Relaxed structures from a DFT study of the aqueous equilibrium [NbO(OH)2(H2O)3]⁺ ⇌ [NbO(OH)3(H2O)2] + H⁺

They can include metastable forms and fragments. Learned potentials proposed many of the starting structures.

A dissolved species (8 H, 1 Nb and 6 O atoms, charge +1, singlet), relaxed in B3LYP-D4 in a continuum of water:
15
pbc="F F F"
Nb 0.274 -0.338 -0.706
O -0.137 -1.863 -1.392
O -0.062 0.909 -2.126
O -1.836 -0.176 0.029
O 0.336 1.675 0.517
O 2.19 -0.357 -0.627
O 0.434 -1.082 1.421
H -0.191 2.433 0.214
H 0.266 1.665 1.485
H -2.335 -0.986 0.226
H -2.066 0.474 0.715
H -0.324 -1.016 2.026
H -0.493 0.645 -2.954
H 2.722 -1.159 -0.756
H 1.222 -0.825 1.929

A dissolved species (6 H, 1 Nb and 5 O atoms, charge +1, singlet), relaxed in B3LYP-D4 in a continuum of water:
12
pbc="F F F"
Nb 0.023 0.624 -0.132
O -0.718 1.088 -1.824
O 0.641 -1.288 -1.106
O -0.415 -0.911 1.37
O -0.991 1.752 1.026
O 1.633 1.19 -0.015
H -0.194 1.378 -2.59
H 1.302 -1.854 -0.67
H -0.047 -1.881 -1.457
H -0.65 -0.65 2.278
H 0.026 -1.777 1.408
H -0.61 2.327 1.711

A dissolved species (8 H, 1 Nb and 6 O atoms, charge +1, singlet), relaxed in B3LYP-D4 in a continuum of water:
15
pbc="F F F"
Nb 0.308 -0.518 -0.635
O -0.059 -2.082 -1.257
O -0.018 0.651 -2.122
O -1.796 -0.315 0.091
O 0.368 1.563 0.489
O 2.226 -0.582 -0.544
O 0.392 -1.127 1.532
H 0.217 1.619 1.446
H -0.101 2.317 0.095
H -2.135 0.564 0.332
H -2.498 -0.768 -0.406
H 1.161 -0.842 2.055
H -0.4 0.336 -2.957
H 2.728 0.181 -0.212
H -0.392 -0.999 2.093

A dissolved species (8 H, 1 Nb and 6 O atoms, charge +1, singlet), relaxed in B3LYP-D4 in a continuum of water:
15
pbc="F F F"
Nb 0.323 0.283 -0.551
O 0.597 0.079 1.716
O 1.056 -1.463 -0.471
O -1.569 -0.917 -0.072
O 1.924 1.3 -0.622
O -0.147 0.245 -2.388
O -0.804 1.685 0.044
H -0.036 0.51 2.314
H 0.788 -0.794 2.097
H 0.953 -2.208 0.142
H -1.488 -1.838 0.229
H -2.274 -0.512 0.46
H 2.808 0.935 -0.793
H -0.659 0.932 -2.849
H -1.472 1.764 0.744

A dissolved species (6 H, 1 Nb and 5 O atoms, charge +1, singlet), relaxed in B3LYP-D4 in a continuum of water:
12
pbc="F F F"
Nb -0.266 0.427 -0.126
O -1.142 1.846 -0.545
O 1.564 0.706 -0.619
O -0.461 -0.718 -1.952
O 0.328 0.915 1.899
O -1.5 -0.815 0.651
H 2.272 0.053 -0.492
H -1.016 -1.515 -2.002
H 0.282 -0.82 -2.572
H 1.245 1.162 2.111
H -0.052 0.458 2.67
H -1.255 -1.699 0.975

A dissolved species (10 H, 1 Nb and 7 O atoms, charge +1, singlet), relaxed in B3LYP-D4 in a continuum of water:
18
pbc="F F F"
Nb 0.355 0.379 -0.001
O 1.956 0.805 0.495
O 0.158 0.346 -1.934
O 0.311 2.606 -0.682
O -0.913 1.203 1.249
O 1.332 -1.631 -0.523
O 0.259 -0.983 1.881
O -1.546 -1.016 -0.389
H 0.89 0.665 -2.487
H -0.445 2.817 -1.256
H 0.267 3.24 0.054
H -1.601 1.784 0.889
H 0.76 -2.348 -0.843
H 1.935 -2.03 0.126
H 0.205 -1.946 1.765
H -0.514 -0.734 2.416
H -1.915 -1.504 0.363
H -1.495 -1.652 -1.121

A dissolved species with 12 outer waters (32 H, 1 Nb and 18 O atoms, charge +1, singlet), relaxed in B3LYP-D4 in a continuum of water:
51
pbc="F F F"
Nb 1.383 -0.725 -0.68
O 0.535 -2.272 -0.708
O 1.283 -0.094 -2.47
O -0.549 0.216 -0.25
O 1.964 1.463 -0.209
O 3.209 -1.22 -0.572
O 1.427 -0.653 1.535
H 1.634 2.113 -0.849
H 1.825 1.869 0.691
H -1.346 -0.354 -0.33
H -0.814 1.184 -0.309
H 0.703 -0.199 2.037
H 0.475 0.074 -3.027
H 3.613 -1.988 -0.075
H 1.627 -1.516 1.992
O 0.259 -4.385 0.995
H -0.664 -4.417 1.288
H 0.294 -3.653 0.33
O -0.373 0.79 2.948
H -0.511 0.592 3.886
H -1.256 1.07 2.586
O 1.463 2.631 2.15
H 2.185 2.746 2.785
H 0.809 2.019 2.573
O -1.886 2.875 -3.042
H -1.576 2.006 -3.396
H -2.818 2.936 -3.301
O -1.42 2.672 -0.374
H -1.638 2.819 -1.33
H -0.808 3.399 -0.096
O 0.329 4.553 0.553
H -0.105 5.258 1.057
H 0.759 3.976 1.227
O 1.996 -3.055 2.562
H 1.962 -3.247 3.511
H 1.312 -3.632 2.127
O -0.928 0.438 -3.912
H -0.76 0.415 -4.867
H -1.635 -0.246 -3.748
O -2.197 -1.897 -0.736
H -1.297 -2.296 -0.727
H -2.726 -2.402 -0.1
O -2.695 1.696 1.872
H -3.297 0.982 1.614
H -2.371 2.076 1.022
O 4.192 -3.21 0.915
H 3.461 -3.256 1.577
H 4.191 -4.073 0.474
O -2.816 -1.409 -3.364
H -3.712 -1.043 -3.425
H -2.69 -1.625 -2.409

A dissolved species with 12 outer waters (32 H, 1 Nb and 18 O atoms, charge +1, singlet), relaxed in B3LYP-D4 in a continuum of water:
51
pbc="F F F"
Nb 0.246 -1.064 -0.358
O -0.294 -2.716 -0.606
O -0.12 -0.258 -2.064
O -1.927 -0.603 0.196
O 0.335 1.06 0.41
O 2.141 -1.174 -0.435
O 0.39 -1.385 1.822
H -0.02 1.812 -0.139
H 0.199 1.303 1.36
H -2.512 -1.31 -0.168
H -2.283 0.249 -0.187
H -0.43 -1.178 2.35
H -1.007 -0.364 -2.511
H 2.662 -2.037 -0.471
H 1.134 -0.918 2.298
O 2.275 0.025 3.101
H 2.798 -0.379 3.809
H 2.914 0.281 2.382
O 0.949 2.012 -3.137
H 0.617 1.136 -2.818
H 0.665 2.071 -4.061
O 0.056 1.617 3.063
H 0.14 2.532 3.37
H 0.905 1.169 3.289
O -2.98 -2.658 -1.267
H -3.586 -3.387 -1.062
H -2.071 -3.003 -1.13
O 1.204 -5.019 -0.738
H 1.024 -5.57 0.039
H 0.583 -4.257 -0.662
O -0.3 5.641 -0.399
H -1.116 6.027 -0.042
H 0.353 5.755 0.31
O -2.632 -0.447 -3.021
H -2.903 0.291 -2.434
H -2.898 -1.254 -2.533
O -0.622 3.014 -1.146
H -0.497 3.957 -0.881
H -0.075 2.854 -1.953
O -2.882 1.554 -1.051
H -3.642 2.041 -0.699
H -2.132 2.202 -1.112
O -1.833 -0.455 3.021
H -2.157 -0.398 2.099
H -1.354 0.39 3.162
O 3.772 0.573 0.927
H 3.645 1.479 0.607
H 3.208 0.011 0.343
O 3.443 -3.462 -0.559
H 3.919 -3.645 0.266
H 2.698 -4.117 -0.582

A dissolved species with 12 outer waters (32 H, 1 Nb and 18 O atoms, charge +1, singlet), relaxed in B3LYP-D4 in a continuum of water:
51
pbc="F F F"
Nb 0.49 -0.138 -1.337
O -0.135 -1.786 -1.246
O -0.325 0.595 -2.905
O -1.403 0.527 -0.225
O 0.983 2.015 -0.734
O 2.258 -0.358 -1.964
O 1.2 -0.331 0.7
H 0.842 2.714 -1.437
H 0.53 2.344 0.077
H -1.898 -0.186 0.267
H -1.258 1.263 0.429
H 0.594 -0.698 1.416
H -1.248 0.927 -2.962
H 2.805 -1.185 -1.817
H 1.801 0.333 1.127
O -2.271 -3.356 -0.677
H -2.893 -3.368 -1.42
H -1.494 -2.832 -0.994
O -2.66 -1.406 1.136
H -2.676 -2.183 0.516
H -3.57 -1.265 1.438
O 0.8 -3.778 2.545
H 1.629 -3.83 3.045
H 1.07 -3.807 1.595
O 0.389 1.233 3.59
H 1.3 1.292 3.235
H 0.113 0.314 3.383
O 3.582 -2.622 -1.47
H 2.896 -3.103 -0.947
H 4.319 -2.482 -0.856
O -2.833 1.597 -2.347
H -2.544 1.214 -1.488
H -3.699 1.21 -2.543
O -2.116 4.224 -2.662
H -2.461 3.311 -2.517
H -2.454 4.744 -1.917
O 0.588 3.868 -2.593
H 1.012 4.712 -2.377
H -0.385 4.06 -2.613
O -0.328 -1.298 2.596
H -1.217 -1.395 2.183
H 0.045 -2.213 2.674
O 1.42 -3.751 -0.153
H 1.173 -4.597 -0.558
H 0.799 -3.085 -0.541
O 2.772 1.386 2.057
H 2.929 2.246 1.635
H 3.65 1.057 2.304
O -0.639 2.488 1.425
H -1.155 3.279 1.64
H -0.326 2.099 2.286

A dissolved species with 12 outer waters (32 H, 1 Nb and 18 O atoms, charge +1, singlet), relaxed in B3LYP-D4 in a continuum of water:
51
pbc="F F F"
Nb 0.263 -1.153 -1.482
O 0.02 -2.773 -2.102
O -0.393 -0.037 -2.925
O -1.721 -1.153 -0.617
O 0.257 0.925 -0.389
O 2.162 -0.952 -1.676
O 0.82 -1.654 0.564
H -0.328 1.544 -0.874
H -0.048 0.957 0.55
H -2.064 -1.924 -0.081
H -2.166 -0.323 -0.286
H 0.165 -1.673 1.326
H -0.885 0.796 -2.724
H 2.706 -0.556 -0.958
H 1.625 -1.155 0.861
O -0.911 -1.73 2.545
H -1.585 -2.311 2.127
H -0.56 -2.212 3.334
O 2.125 3.432 -1.621
H 2.805 4.052 -1.927
H 2.022 2.773 -2.357
O 2.843 2.522 0.894
H 2.57 2.824 -0.006
H 2.117 2.79 1.477
O -0.869 0.961 2.101
H -0.907 0.023 2.408
H -0.602 1.495 2.864
O -2.879 1.096 0.271
H -3.786 1.023 0.608
H -2.298 1.206 1.061
O -0.955 -4.884 -0.622
H -0.212 -5.287 -0.146
H -0.547 -4.184 -1.188
O 3.053 -0.175 0.825
H 3.881 -0.431 1.258
H 2.988 0.815 0.901
O -0.375 4.611 -1.607
H 0.543 4.246 -1.565
H -0.532 5.001 -0.733
O -2.478 -3.227 0.849
H -1.967 -3.94 0.378
H -3.409 -3.496 0.837
O 1.782 1.666 -3.677
H 1.072 1.021 -3.469
H 1.461 2.146 -4.455
O -1.661 2.228 -1.984
H -2.267 2.028 -1.241
H -1.308 3.141 -1.841
O 0.165 -2.983 4.726
H -0.487 -3.395 5.315
H 0.754 -3.71 4.47

A dissolved species with 12 outer waters (32 H, 1 Nb and 18 O atoms, charge +1, singlet), relaxed in B3LYP-D4 in a continuum of water:
51
pbc="F F F"
Nb -0.943 -0.347 -1.753
O -1.305 -2.047 -1.85
O -2.2 0.361 -3.042
O -2.404 -0.076 -0.146
O -0.633 1.927 -1.307
O 0.707 -0.175 -2.735
O 0.355 -0.523 -0.018
H -1.435 2.498 -1.149
H 0.001 2.158 -0.61
H -2.656 -0.88 0.393
H -2.308 0.678 0.501
H 0.008 -0.823 0.877
H -2.267 1.309 -3.239
H 1.333 -0.942 -2.875
H 1.078 0.141 0.152
O 2.623 1.658 -2.211
H 1.85 1.093 -2.476
H 2.524 2.498 -2.686
O 2.218 1.341 0.43
H 3.04 1.044 0.848
H 2.452 1.586 -0.504
O 0.409 2.51 2.111
H 0.637 3.432 2.303
H 1.099 2.18 1.485
O -0.05 0.644 4.093
H 0.196 1.365 3.467
H 0.722 0.526 4.666
O -2.206 1.957 1.574
H -2.65 1.833 2.427
H -1.264 2.18 1.781
O -0.448 -1.385 2.331
H -1.406 -1.577 2.252
H -0.332 -0.69 3.028
O -2.833 3.324 -0.708
H -2.778 3 0.221
H -2.724 4.285 -0.654
O 0.658 -3.832 1.689
H 0.385 -2.942 2.011
H 1.484 -3.682 1.205
O -1.571 -4.079 0.024
H -0.737 -4.061 0.55
H -1.416 -3.451 -0.717
O -2.921 -2.186 1.379
H -3.819 -2.419 1.656
H -2.538 -2.985 0.92
O 2.543 -2.091 -3.088
H 2.542 -2.727 -2.357
H 3.34 -1.522 -2.937
O 4.556 -0.247 -2.768
H 3.965 0.515 -2.559
H 5.117 -0.354 -1.985

A dissolved species with 12 outer waters (32 H, 1 Nb and 18 O atoms, charge +1, singlet), relaxed in B3LYP-D4 in a continuum of water:
51
pbc="F F F"
Nb 0.258 0.619 -1.792
O -0.207 -0.914 -2.513
O 0.181 1.789 -3.304
O -1.814 0.995 -1.222
O 0.48 2.649 -0.594
O 2.162 0.419 -1.588
O 0.224 -0.062 0.268
H 0.541 3.431 -1.188
H -0.251 2.832 0.04
H -2.41 0.195 -1.016
H -1.971 1.656 -0.5
H -0.458 0.169 0.954
H 0.345 2.758 -3.245
H 2.559 -0.454 -1.306
H 1.073 -0.227 0.774
O -1.801 2.646 0.916
H -1.757 1.932 1.598
H -2.44 3.304 1.226
O 2.383 -0.428 1.751
H 2.857 0.403 1.508
H 1.967 -0.279 2.629
O 3.09 -1.911 -0.58
H 2.312 -2.476 -0.795
H 2.931 -1.618 0.338
O -2.462 -2.454 -2.903
H -2.212 -3.381 -2.765
H -1.615 -1.954 -2.86
O -1.399 0.402 2.365
H -0.701 0.257 3.042
H -1.896 -0.447 2.284
O 3.506 1.74 0.471
H 3.027 1.403 -0.322
H 3.066 2.577 0.683
O -2.476 -2.019 1.717
H -1.621 -2.521 1.635
H -3.067 -2.576 2.247
O 0.66 4.448 -2.674
H 1.506 4.865 -2.899
H -0.015 5.126 -2.839
O -0.067 -3.225 1.455
H 0.581 -2.648 1.888
H 0.189 -3.218 0.502
O -3.346 -1.034 -0.714
H -3.108 -1.666 -1.434
H -3.053 -1.453 0.129
O 0.811 -0.024 4.035
H 1.053 0.727 4.6
H 0.753 -0.781 4.64
O 0.698 -3.174 -1.188
H 0.616 -3.967 -1.739
H 0.318 -2.433 -1.715
